Relaxed structures from a DFT study of butanal adsorbed on Ru(0001), with a full layer of H in fcc hollows

They can include metastable forms and reference structures, such as a clean host or a free molecule. Learned potentials proposed many of the starting structures, and made any amorphous part.

A slab (C4H24ORu64), relaxed in r2SCAN+rVV10 with the first 32 atoms held:
93
Lattice="10.788 0 0 -5.394 9.3427 0 0 0 28" pbc="T T F"
Ru 0 1.557 5
Ru 2.697 1.557 5
Ru 5.394 1.557 5
Ru 8.091 1.557 5
Ru -1.349 3.893 5
Ru 1.349 3.893 5
Ru 4.045 3.893 5
Ru 6.743 3.893 5
Ru -2.697 6.229 5
Ru 0 6.229 5
Ru 2.697 6.229 5
Ru 5.394 6.229 5
Ru -4.045 8.564 5
Ru -1.349 8.564 5
Ru 1.349 8.564 5
Ru 4.045 8.564 5
Ru 1.349 0.779 7.126
Ru 4.045 0.779 7.126
Ru 6.743 0.779 7.126
Ru 9.44 0.779 7.126
Ru 0 3.114 7.126
Ru 2.697 3.114 7.126
Ru 5.394 3.114 7.126
Ru 8.091 3.114 7.126
Ru -1.349 5.45 7.126
Ru 1.349 5.45 7.126
Ru 4.045 5.45 7.126
Ru 6.743 5.45 7.126
Ru -2.697 7.786 7.126
Ru 0 7.786 7.126
Ru 2.697 7.786 7.126
Ru 5.394 7.786 7.126
Ru 0.005 1.554 9.233
Ru 2.702 1.554 9.234
Ru 5.399 1.555 9.232
Ru 8.096 1.555 9.232
Ru -1.344 3.89 9.23
Ru 1.354 3.891 9.232
Ru 4.051 3.89 9.231
Ru 6.748 3.89 9.233
Ru -2.692 6.226 9.232
Ru 0.005 6.226 9.231
Ru 2.702 6.226 9.232
Ru 5.4 6.225 9.23
Ru -4.04 8.562 9.233
Ru -1.344 8.562 9.233
Ru 1.354 8.562 9.233
Ru 4.051 8.562 9.232
Ru 1.358 0.772 11.335
Ru 4.051 0.773 11.338
Ru 6.75 0.775 11.337
Ru 9.448 0.774 11.34
Ru 0.007 3.11 11.336
Ru 2.707 3.11 11.336
Ru 5.401 3.11 11.338
Ru 8.099 3.111 11.337
Ru -1.341 5.447 11.337
Ru 1.356 5.448 11.335
Ru 4.055 5.447 11.336
Ru 6.75 5.447 11.338
Ru -2.69 7.783 11.338
Ru 0.007 7.782 11.337
Ru 2.705 7.782 11.337
Ru 5.402 7.781 11.338
H -1.337 2.327 12.374
H 1.353 2.342 12.355
H 4.058 2.326 12.373
H 6.753 2.332 12.374
H -2.686 4.666 12.374
H 0.01 4.668 12.368
H 2.711 4.674 12.362
H 5.402 4.665 12.375
H -4.036 7.005 12.376
H -1.337 7 12.374
H 1.359 7.005 12.372
H 4.055 6.999 12.374
H -2.675 9.332 12.373
H 0.011 9.336 12.373
H 2.709 9.338 12.375
H 5.39 9.326 12.368
H 2.556 3.147 14.334
H 0.028 3.388 14.531
H 1.516 5.44 14.593
O 1.496 0.694 14.848
H -0.482 1.027 15.031
C 0.557 1.428 15.042
C 0.662 2.901 15.289
C 2.074 3.457 15.267
H 3.117 5.361 15.326
C 2.099 4.972 15.392
H 2.659 2.992 16.066
H 0.151 3.111 16.24
H 1.673 5.301 16.343

A slab (C4H24ORu64), relaxed in r2SCAN+rVV10 with the first 32 atoms held:
93
Lattice="10.788 0 0 -5.394 9.3427 0 0 0 28" pbc="T T F"
Ru 0 1.557 5
Ru 2.697 1.557 5
Ru 5.394 1.557 5
Ru 8.091 1.557 5
Ru -1.349 3.893 5
Ru 1.349 3.893 5
Ru 4.045 3.893 5
Ru 6.743 3.893 5
Ru -2.697 6.229 5
Ru 0 6.229 5
Ru 2.697 6.229 5
Ru 5.394 6.229 5
Ru -4.045 8.564 5
Ru -1.349 8.564 5
Ru 1.349 8.564 5
Ru 4.045 8.564 5
Ru 1.349 0.779 7.126
Ru 4.045 0.779 7.126
Ru 6.743 0.779 7.126
Ru 9.44 0.779 7.126
Ru 0 3.114 7.126
Ru 2.697 3.114 7.126
Ru 5.394 3.114 7.126
Ru 8.091 3.114 7.126
Ru -1.349 5.45 7.126
Ru 1.349 5.45 7.126
Ru 4.045 5.45 7.126
Ru 6.743 5.45 7.126
Ru -2.697 7.786 7.126
Ru 0 7.786 7.126
Ru 2.697 7.786 7.126
Ru 5.394 7.786 7.126
Ru 0.005 1.555 9.233
Ru 2.702 1.555 9.233
Ru 5.399 1.555 9.232
Ru 8.096 1.555 9.232
Ru -1.344 3.89 9.231
Ru 1.353 3.89 9.234
Ru 4.051 3.89 9.232
Ru 6.748 3.89 9.233
Ru -2.692 6.226 9.232
Ru 0.005 6.226 9.232
Ru 2.702 6.226 9.232
Ru 5.4 6.225 9.231
Ru -4.04 8.562 9.233
Ru -1.343 8.561 9.232
Ru 1.354 8.562 9.232
Ru 4.05 8.562 9.231
Ru 1.358 0.777 11.334
Ru 4.053 0.775 11.337
Ru 6.749 0.775 11.337
Ru 9.446 0.776 11.338
Ru 0.009 3.109 11.339
Ru 2.704 3.109 11.338
Ru 5.4 3.109 11.338
Ru 8.099 3.11 11.338
Ru -1.341 5.445 11.338
Ru 1.356 5.446 11.337
Ru 4.053 5.445 11.337
Ru 6.75 5.444 11.336
Ru -2.688 7.784 11.337
Ru 0.007 7.782 11.337
Ru 2.704 7.782 11.337
Ru 5.401 7.781 11.335
H -1.336 2.327 12.377
H 1.356 2.344 12.371
H 4.054 2.328 12.376
H 6.752 2.331 12.374
H -2.684 4.665 12.372
H 0.01 4.665 12.374
H 2.708 4.668 12.373
H 5.402 4.664 12.373
H -4.041 7.003 12.361
H -1.333 6.996 12.372
H 1.36 7.003 12.374
H 4.055 7 12.372
H -2.678 9.339 12.365
H 0.01 9.336 12.374
H 2.709 9.337 12.374
H 5.394 9.332 12.359
H -2.749 7.844 14.336
H 5.5 7.798 14.521
H 6.838 5.634 14.596
O 1.772 1.03 14.845
C 0.779 0.37 15.038
H -0.226 0.851 15.029
C -3.257 7.576 15.269
C -4.624 8.236 15.283
H -2.358 5.601 15.351
C -3.346 6.063 15.401
H -2.642 7.999 16.067
H 5.634 8.064 16.23
H 6.981 5.772 16.348

A slab (C4H24ORu64), relaxed in r2SCAN+rVV10 with the first 32 atoms held:
93
Lattice="10.788 0 0 -5.394 9.3427 0 0 0 28" pbc="T T F"
Ru 0 1.557 5
Ru 2.697 1.557 5
Ru 5.394 1.557 5
Ru 8.091 1.557 5
Ru -1.349 3.893 5
Ru 1.349 3.893 5
Ru 4.045 3.893 5
Ru 6.743 3.893 5
Ru -2.697 6.229 5
Ru 0 6.229 5
Ru 2.697 6.229 5
Ru 5.394 6.229 5
Ru -4.045 8.564 5
Ru -1.349 8.564 5
Ru 1.349 8.564 5
Ru 4.045 8.564 5
Ru 1.349 0.779 7.126
Ru 4.045 0.779 7.126
Ru 6.743 0.779 7.126
Ru 9.44 0.779 7.126
Ru 0 3.114 7.126
Ru 2.697 3.114 7.126
Ru 5.394 3.114 7.126
Ru 8.091 3.114 7.126
Ru -1.349 5.45 7.126
Ru 1.349 5.45 7.126
Ru 4.045 5.45 7.126
Ru 6.743 5.45 7.126
Ru -2.697 7.786 7.126
Ru 0 7.786 7.126
Ru 2.697 7.786 7.126
Ru 5.394 7.786 7.126
Ru 0 1.551 9.219
Ru 2.704 1.553 9.219
Ru 5.396 1.555 9.234
Ru 8.099 1.559 9.233
Ru 1.354 3.897 9.219
Ru 6.747 3.888 9.229
Ru -2.69 6.227 9.23
Ru 0.002 6.221 9.231
Ru 2.703 6.223 9.234
Ru 5.394 6.229 9.232
Ru -1.346 8.563 9.232
Ru 1.352 8.562 9.228
Ru 4.055 8.563 9.233
Ru -1.348 3.893 9.252
Ru 4.047 3.892 9.261
Ru -4.044 8.563 9.257
Ru 4.073 0.763 11.327
Ru 6.748 0.781 11.334
Ru 9.423 0.76 11.337
Ru 0.049 3.086 11.35
Ru 2.67 3.096 11.345
Ru 5.42 3.108 11.338
Ru 8.088 3.111 11.342
Ru 6.749 5.445 11.329
Ru -1.345 5.456 11.342
Ru 1.356 5.473 11.336
Ru 4.056 5.464 11.343
Ru -2.679 7.769 11.338
Ru 0.001 7.782 11.333
Ru 2.712 7.778 11.336
Ru 5.39 7.773 11.343
Ru 1.354 0.82 11.353
H 4.077 2.32 12.327
H 9.431 2.327 12.346
H 0.005 4.683 12.347
H 2.699 4.7 12.348
H -2.686 9.322 12.336
H 6.753 2.326 12.39
H -2.683 4.665 12.377
H 5.395 4.659 12.373
H -4.032 7.011 12.371
H -1.336 7.005 12.389
H 1.357 7 12.375
H 4.053 7.004 12.397
H 0.006 9.339 12.376
H 2.708 9.339 12.377
H 5.385 9.332 12.353
O 1.326 2.336 12.863
H 3.567 3.449 14.204
C 1.139 2.291 14.289
H 2.799 0.964 14.436
H 0.294 1.619 14.466
H 0.859 3.303 14.604
H 5.181 1.641 14.789
C 2.396 1.82 14.991
C 3.461 2.902 15.145
C 4.812 2.334 15.55
H 5.558 3.122 15.669
H 3.119 3.636 15.883
H 2.112 1.435 15.976
H 4.746 1.786 16.493

A slab (C4H24ORu64), relaxed in r2SCAN+rVV10 with the first 32 atoms held:
93
Lattice="10.788 0 0 -5.394 9.3427 0 0 0 28" pbc="T T F"
Ru 0 1.557 5
Ru 2.697 1.557 5
Ru 5.394 1.557 5
Ru 8.091 1.557 5
Ru -1.349 3.893 5
Ru 1.349 3.893 5
Ru 4.045 3.893 5
Ru 6.743 3.893 5
Ru -2.697 6.229 5
Ru 0 6.229 5
Ru 2.697 6.229 5
Ru 5.394 6.229 5
Ru -4.045 8.564 5
Ru -1.349 8.564 5
Ru 1.349 8.564 5
Ru 4.045 8.564 5
Ru 1.349 0.779 7.126
Ru 4.045 0.779 7.126
Ru 6.743 0.779 7.126
Ru 9.44 0.779 7.126
Ru 0 3.114 7.126
Ru 2.697 3.114 7.126
Ru 5.394 3.114 7.126
Ru 8.091 3.114 7.126
Ru -1.349 5.45 7.126
Ru 1.349 5.45 7.126
Ru 4.045 5.45 7.126
Ru 6.743 5.45 7.126
Ru -2.697 7.786 7.126
Ru 0 7.786 7.126
Ru 2.697 7.786 7.126
Ru 5.394 7.786 7.126
Ru -0.001 1.551 9.219
Ru 2.705 1.553 9.219
Ru 5.396 1.556 9.232
Ru 8.099 1.559 9.232
Ru 1.354 3.896 9.219
Ru 6.747 3.888 9.23
Ru -2.691 6.227 9.229
Ru 0.003 6.221 9.233
Ru 2.702 6.222 9.233
Ru 5.394 6.228 9.232
Ru -1.346 8.564 9.234
Ru 1.352 8.562 9.228
Ru 4.053 8.562 9.234
Ru -1.349 3.893 9.252
Ru 4.048 3.892 9.257
Ru -4.044 8.563 9.26
Ru 1.351 0.811 11.344
Ru 4.073 0.763 11.328
Ru 6.746 0.78 11.333
Ru 9.423 0.761 11.336
Ru 5.417 3.107 11.338
Ru 8.088 3.109 11.342
Ru 6.75 5.447 11.329
Ru -1.347 5.455 11.342
Ru 1.356 5.474 11.337
Ru 4.054 5.46 11.343
Ru -2.679 7.767 11.338
Ru 0.001 7.78 11.334
Ru 2.711 7.777 11.336
Ru 5.387 7.77 11.342
Ru 0.049 3.087 11.35
Ru 2.665 3.089 11.352
H 4.068 2.337 12.337
H 9.432 2.326 12.348
H 0.004 4.684 12.347
H -2.668 9.323 12.329
H 5.369 9.327 12.346
H 6.751 2.327 12.389
H -2.684 4.663 12.377
H 2.702 4.685 12.353
H 5.397 4.659 12.371
H -4.035 7.012 12.373
H -1.335 7.002 12.39
H 1.357 7 12.377
H 4.051 7.003 12.397
H 0.005 9.34 12.377
H 2.707 9.339 12.376
O 1.339 2.354 12.862
H -3.971 9.185 14.192
C 1.292 2.534 14.289
H 3.244 1.689 14.435
H 1.488 3.596 14.471
H 0.268 2.305 14.606
H -1.629 8.608 14.82
C 2.298 1.643 14.989
C 1.839 0.196 15.14
C -2.428 8.61 15.567
H -2.779 7.583 15.679
H 1.017 0.157 15.864
H 2.505 2.072 15.976
H -1.993 8.925 16.518

A slab (C4H24ORu64), relaxed in rev-vdW-DF2 with the first 32 atoms held:
93
Lattice="10.8452 0 0 -5.4226 9.3922 0 0 0 28.1484" pbc="T T F"
Ru 0 1.565 5.027
Ru 2.711 1.565 5.027
Ru 5.423 1.565 5.027
Ru 8.134 1.565 5.027
Ru -1.356 3.914 5.027
Ru 1.356 3.914 5.027
Ru 4.066 3.914 5.027
Ru 6.779 3.914 5.027
Ru -2.711 6.262 5.027
Ru 0 6.262 5.027
Ru 2.711 6.262 5.027
Ru 5.423 6.262 5.027
Ru -4.066 8.609 5.027
Ru -1.356 8.609 5.027
Ru 1.356 8.609 5.027
Ru 4.066 8.609 5.027
Ru 1.356 0.783 7.164
Ru 4.066 0.783 7.164
Ru 6.779 0.783 7.164
Ru 9.49 0.783 7.164
Ru 0 3.131 7.164
Ru 2.711 3.131 7.164
Ru 5.423 3.131 7.164
Ru 8.134 3.131 7.164
Ru -1.356 5.479 7.164
Ru 1.356 5.479 7.164
Ru 4.066 5.479 7.164
Ru 6.779 5.479 7.164
Ru -2.711 7.827 7.164
Ru 0 7.827 7.164
Ru 2.711 7.827 7.164
Ru 5.423 7.827 7.164
Ru 0.005 1.563 9.28
Ru 2.716 1.562 9.281
Ru 5.428 1.563 9.281
Ru 8.139 1.563 9.28
Ru -1.351 3.911 9.279
Ru 1.361 3.911 9.28
Ru 4.072 3.91 9.28
Ru 6.783 3.911 9.281
Ru -2.707 6.259 9.281
Ru 0.005 6.259 9.28
Ru 2.717 6.259 9.28
Ru 5.428 6.258 9.279
Ru -4.062 8.607 9.281
Ru -1.351 8.607 9.281
Ru 1.361 8.607 9.281
Ru 4.072 8.607 9.281
Ru 1.364 0.777 11.393
Ru 4.072 0.778 11.397
Ru 6.785 0.779 11.396
Ru 9.497 0.778 11.397
Ru 0.006 3.127 11.394
Ru 2.72 3.127 11.394
Ru 5.428 3.127 11.397
Ru 8.141 3.127 11.396
Ru -1.349 5.476 11.396
Ru 1.362 5.477 11.394
Ru 4.075 5.476 11.395
Ru 6.784 5.477 11.397
Ru -2.705 7.825 11.397
Ru 0.006 7.824 11.396
Ru 2.718 7.823 11.396
Ru 5.43 7.823 11.396
H -1.345 2.341 12.441
H 4.076 2.341 12.441
H 6.788 2.345 12.441
H 1.361 2.351 12.426
H -2.701 4.692 12.441
H 0.009 4.692 12.436
H 2.723 4.696 12.432
H 5.43 4.691 12.442
H -4.059 7.042 12.443
H -1.346 7.038 12.442
H 1.365 7.041 12.44
H 4.075 7.037 12.442
H -2.697 9.385 12.443
H 0.009 9.386 12.441
H 2.723 9.387 12.442
H 5.423 9.38 12.437
H 2.539 3.181 14.475
H 0.001 3.429 14.63
H 1.518 5.497 14.718
O 1.437 0.708 15.037
H -0.553 1.077 15.183
C 0.501 1.466 15.2
C 0.621 2.949 15.415
C 2.042 3.496 15.409
C 2.079 5.016 15.536
H 3.111 5.396 15.497
H 2.618 3.024 16.221
H 0.091 3.186 16.358
H 1.632 5.351 16.485

A slab (C4H24ORu64), relaxed in vdW-DF2 with the first 32 atoms held:
93
Lattice="11.1785 0 0 -5.5893 9.6809 0 0 0 29.0136" pbc="T T F"
Ru 0 1.613 5.181
Ru 2.795 1.613 5.181
Ru 5.589 1.613 5.181
Ru 8.384 1.613 5.181
Ru -1.398 4.034 5.181
Ru 1.398 4.034 5.181
Ru 4.191 4.034 5.181
Ru 6.987 4.034 5.181
Ru -2.795 6.455 5.181
Ru 0 6.455 5.181
Ru 2.795 6.455 5.181
Ru 5.589 6.455 5.181
Ru -4.191 8.874 5.181
Ru -1.398 8.874 5.181
Ru 1.398 8.874 5.181
Ru 4.191 8.874 5.181
Ru 1.398 0.807 7.384
Ru 4.191 0.807 7.384
Ru 6.987 0.807 7.384
Ru 9.782 0.807 7.384
Ru 0 3.227 7.384
Ru 2.795 3.227 7.384
Ru 5.589 3.227 7.384
Ru 8.384 3.227 7.384
Ru -1.398 5.647 7.384
Ru 1.398 5.647 7.384
Ru 4.191 5.647 7.384
Ru 6.987 5.647 7.384
Ru -2.795 8.068 7.384
Ru 0 8.068 7.384
Ru 2.795 8.068 7.384
Ru 5.589 8.068 7.384
Ru 0.005 1.61 9.566
Ru 2.801 1.61 9.566
Ru 5.595 1.611 9.566
Ru 8.389 1.611 9.566
Ru -1.393 4.031 9.564
Ru 1.403 4.031 9.565
Ru 4.199 4.03 9.564
Ru 6.992 4.031 9.567
Ru -2.79 6.451 9.567
Ru 0.005 6.451 9.565
Ru 2.8 6.452 9.566
Ru 5.595 6.451 9.565
Ru -4.186 8.871 9.567
Ru -1.392 8.871 9.567
Ru 1.403 8.871 9.567
Ru 4.197 8.871 9.567
Ru 1.405 0.8 11.742
Ru 4.197 0.802 11.748
Ru 6.993 0.803 11.747
Ru 9.789 0.803 11.749
Ru 0.005 3.224 11.745
Ru 2.804 3.223 11.742
Ru 5.594 3.223 11.748
Ru 8.391 3.224 11.747
Ru -1.391 5.644 11.747
Ru 1.403 5.645 11.745
Ru 4.2 5.644 11.746
Ru 6.992 5.645 11.748
Ru -2.789 8.066 11.748
Ru 0.006 8.064 11.748
Ru 2.801 8.064 11.748
Ru 5.596 8.064 11.748
H -1.387 2.415 12.773
H 1.399 2.427 12.751
H 4.198 2.415 12.768
H 6.992 2.418 12.769
H -2.789 4.838 12.769
H 0.007 4.835 12.769
H 2.801 4.841 12.758
H 5.592 4.836 12.772
H -4.187 7.259 12.771
H -1.391 7.256 12.769
H 1.405 7.256 12.77
H 4.197 7.255 12.77
H -2.782 9.675 12.768
H 0.006 9.676 12.769
H 2.803 9.678 12.771
H 5.587 9.673 12.768
H 2.906 3.335 14.954
H 0.364 3.578 15.165
H 1.904 5.651 15.259
O 1.781 0.822 15.45
H -0.192 1.212 15.66
C 0.857 1.587 15.659
C 0.993 3.075 15.916
C 2.429 3.624 15.894
H 3.499 5.526 16.006
C 2.472 5.157 16.053
H 3.011 3.146 16.687
H 0.496 3.285 16.875
H 2.045 5.469 17.01

A slab (C4H24ORu64), relaxed in rev-vdW-DF2 with the first 32 atoms held:
93
Lattice="10.8452 0 0 -5.4226 9.3922 0 0 0 28.1484" pbc="T T F"
Ru 0 1.565 5.027
Ru 2.711 1.565 5.027
Ru 5.423 1.565 5.027
Ru 8.134 1.565 5.027
Ru -1.356 3.914 5.027
Ru 1.356 3.914 5.027
Ru 4.066 3.914 5.027
Ru 6.779 3.914 5.027
Ru -2.711 6.262 5.027
Ru 0 6.262 5.027
Ru 2.711 6.262 5.027
Ru 5.423 6.262 5.027
Ru -4.066 8.609 5.027
Ru -1.356 8.609 5.027
Ru 1.356 8.609 5.027
Ru 4.066 8.609 5.027
Ru 1.356 0.783 7.164
Ru 4.066 0.783 7.164
Ru 6.779 0.783 7.164
Ru 9.49 0.783 7.164
Ru 0 3.131 7.164
Ru 2.711 3.131 7.164
Ru 5.423 3.131 7.164
Ru 8.134 3.131 7.164
Ru -1.356 5.479 7.164
Ru 1.356 5.479 7.164
Ru 4.066 5.479 7.164
Ru 6.779 5.479 7.164
Ru -2.711 7.827 7.164
Ru 0 7.827 7.164
Ru 2.711 7.827 7.164
Ru 5.423 7.827 7.164
Ru 0.001 1.559 9.268
Ru 2.719 1.561 9.268
Ru 5.426 1.564 9.281
Ru 8.142 1.567 9.281
Ru -1.354 3.913 9.301
Ru 1.361 3.917 9.267
Ru 4.067 3.912 9.309
Ru 6.783 3.909 9.277
Ru -2.704 6.26 9.278
Ru 0.003 6.255 9.28
Ru 2.717 6.256 9.281
Ru 5.424 6.261 9.28
Ru -4.064 8.61 9.306
Ru -1.353 8.608 9.28
Ru 1.36 8.607 9.277
Ru 4.076 8.608 9.281
Ru 1.36 0.82 11.409
Ru 4.093 0.768 11.385
Ru 6.783 0.785 11.393
Ru 9.474 0.765 11.395
Ru 0.046 3.104 11.404
Ru 2.687 3.115 11.402
Ru 5.447 3.124 11.396
Ru 8.131 3.127 11.401
Ru -1.352 5.484 11.401
Ru 1.363 5.501 11.394
Ru 4.076 5.491 11.402
Ru 6.785 5.475 11.389
Ru -2.694 7.812 11.398
Ru 0.001 7.824 11.393
Ru 2.725 7.82 11.395
Ru 5.419 7.816 11.402
H 4.099 2.332 12.397
H 9.478 2.338 12.415
H -2.698 4.689 12.445
H 0.005 4.711 12.416
H 2.715 4.726 12.421
H 5.424 4.685 12.44
H -4.055 7.048 12.439
H 1.364 7.039 12.442
H -2.697 9.373 12.408
H 0.006 9.39 12.444
H 2.72 9.389 12.444
H 5.41 9.38 12.423
H 6.787 2.339 12.458
H -1.344 7.043 12.457
H 4.073 7.041 12.463
O 1.33 2.349 12.925
H 3.617 3.419 14.289
C 1.136 2.314 14.357
H 2.778 0.95 14.525
H 0.271 1.651 14.533
H 0.866 3.339 14.668
H 5.184 1.582 14.964
C 2.382 1.823 15.075
C 3.468 2.888 15.243
C 4.799 2.302 15.704
H 5.56 3.085 15.833
H 3.116 3.649 15.962
H 2.075 1.443 16.066
H 4.693 1.771 16.663

A slab (C4H24ORu64), relaxed in vdW-DF2 with the first 32 atoms held:
93
Lattice="11.1785 0 0 -5.5893 9.6809 0 0 0 29.0136" pbc="T T F"
Ru 0 1.613 5.181
Ru 2.795 1.613 5.181
Ru 5.589 1.613 5.181
Ru 8.384 1.613 5.181
Ru -1.398 4.034 5.181
Ru 1.398 4.034 5.181
Ru 4.191 4.034 5.181
Ru 6.987 4.034 5.181
Ru -2.795 6.455 5.181
Ru 0 6.455 5.181
Ru 2.795 6.455 5.181
Ru 5.589 6.455 5.181
Ru -4.191 8.874 5.181
Ru -1.398 8.874 5.181
Ru 1.398 8.874 5.181
Ru 4.191 8.874 5.181
Ru 1.398 0.807 7.384
Ru 4.191 0.807 7.384
Ru 6.987 0.807 7.384
Ru 9.782 0.807 7.384
Ru 0 3.227 7.384
Ru 2.795 3.227 7.384
Ru 5.589 3.227 7.384
Ru 8.384 3.227 7.384
Ru -1.398 5.647 7.384
Ru 1.398 5.647 7.384
Ru 4.191 5.647 7.384
Ru 6.987 5.647 7.384
Ru -2.795 8.068 7.384
Ru 0 8.068 7.384
Ru 2.795 8.068 7.384
Ru 5.589 8.068 7.384
Ru 1.403 4.037 9.549
Ru 0.001 1.607 9.55
Ru 2.803 1.608 9.55
Ru 5.593 1.611 9.566
Ru 8.393 1.615 9.566
Ru -1.395 4.033 9.591
Ru 4.191 4.032 9.6
Ru 6.992 4.029 9.559
Ru 0.004 6.446 9.565
Ru 2.801 6.449 9.568
Ru -2.786 6.453 9.562
Ru 5.59 6.454 9.563
Ru -4.189 8.875 9.596
Ru -1.395 8.873 9.564
Ru 1.402 8.872 9.563
Ru 4.201 8.873 9.567
Ru 4.222 0.789 11.732
Ru 6.991 0.812 11.746
Ru 9.76 0.787 11.742
Ru 2.768 3.213 11.748
Ru 5.621 3.22 11.747
Ru 6.992 5.644 11.737
Ru 1.404 5.674 11.742
Ru -2.773 8.049 11.749
Ru -0.001 8.064 11.745
Ru 2.811 8.059 11.746
Ru 1.4 0.849 11.762
Ru 0.053 3.197 11.758
Ru 8.374 3.223 11.751
Ru -1.396 5.659 11.752
Ru 4.202 5.665 11.754
Ru 5.583 8.054 11.753
H 4.221 2.417 12.714
H 9.769 2.423 12.734
H -0.006 4.848 12.738
H 2.805 4.867 12.745
H -2.79 9.662 12.73
H 5.581 9.666 12.746
H 5.593 0 12.775
H 6.992 2.41 12.797
H -2.783 4.835 12.77
H 5.587 4.83 12.768
H -4.182 7.267 12.765
H -1.386 7.261 12.795
H 1.402 7.258 12.772
H 4.194 7.261 12.8
H 2.8 9.679 12.774
O 1.361 2.417 13.328
C 1.131 2.379 14.779
H 3.706 3.335 14.763
H 0.246 1.754 14.931
H 2.7 0.929 15.006
H 0.9 3.404 15.088
H 5.152 1.425 15.509
C 2.346 1.824 15.53
C 3.499 2.834 15.712
C 4.792 2.172 16.223
H 5.585 2.91 16.361
H 3.179 3.617 16.409
H 2 1.487 16.515
H 4.628 1.669 17.18
